Relaxed structures: Ac2SiI2

Biaxial strain was applied to Ac2SiI2 in the (0001) plane. Positive strain is tensile. Indices refer to the conventional cell of the ordered crystal (P-3m1). The atoms and the rest of the lattice relaxed, so that the only stress is the imposed one.

Ac2SiI2 (P-3m1), -2% biaxial strain in the (0001) plane, relaxed in rev-vdW-DF2 (VASP):
{"group": "P-3m1", "cell": {"a": 4.532, "c": 11.193}, "sites": [["Ac", "2d", "1/3", "2/3", 0.1564], ["I", "2d", "1/3", "2/3", 0.6494], ["Si", "1a", 0, 0, 0]]}

Ac2SiI2 (P-3m1), -1% biaxial strain in the (0001) plane, relaxed in rev-vdW-DF2 (VASP):
{"group": "P-3m1", "cell": {"a": 4.578, "c": 11.1}, "sites": [["Ac", "2d", "1/3", "2/3", 0.1564], ["I", "2d", "1/3", "2/3", 0.65], ["Si", "1a", 0, 0, 0]]}

Ac2SiI2 (P-3m1), +1% biaxial strain in the (0001) plane, relaxed in rev-vdW-DF2 (VASP):
{"group": "P-3m1", "cell": {"a": 4.671, "c": 10.907}, "sites": [["Ac", "2d", "1/3", "2/3", 0.1565], ["I", "2d", "1/3", "2/3", 0.6511], ["Si", "1a", 0, 0, 0]]}

Ac2SiI2 (P-3m1), +2% biaxial strain in the (0001) plane, relaxed in rev-vdW-DF2 (VASP):
{"group": "P-3m1", "cell": {"a": 4.717, "c": 10.806}, "sites": [["Ac", "2d", "1/3", "2/3", 0.1567], ["I", "2d", "1/3", "2/3", 0.6516], ["Si", "1a", 0, 0, 0]]}

Ac2SiI2 (P-3m1), +2% biaxial strain in the (0001) plane, other dimensions held, relaxed in rev-vdW-DF2 (VASP):
{"group": "P-3m1", "cell": {"a": 4.717, "c": 11.003}, "sites": [["Ac", "2d", "1/3", "2/3", 0.1545], ["I", "2d", "1/3", "2/3", 0.656], ["Si", "1a", 0, 0, 0]]}
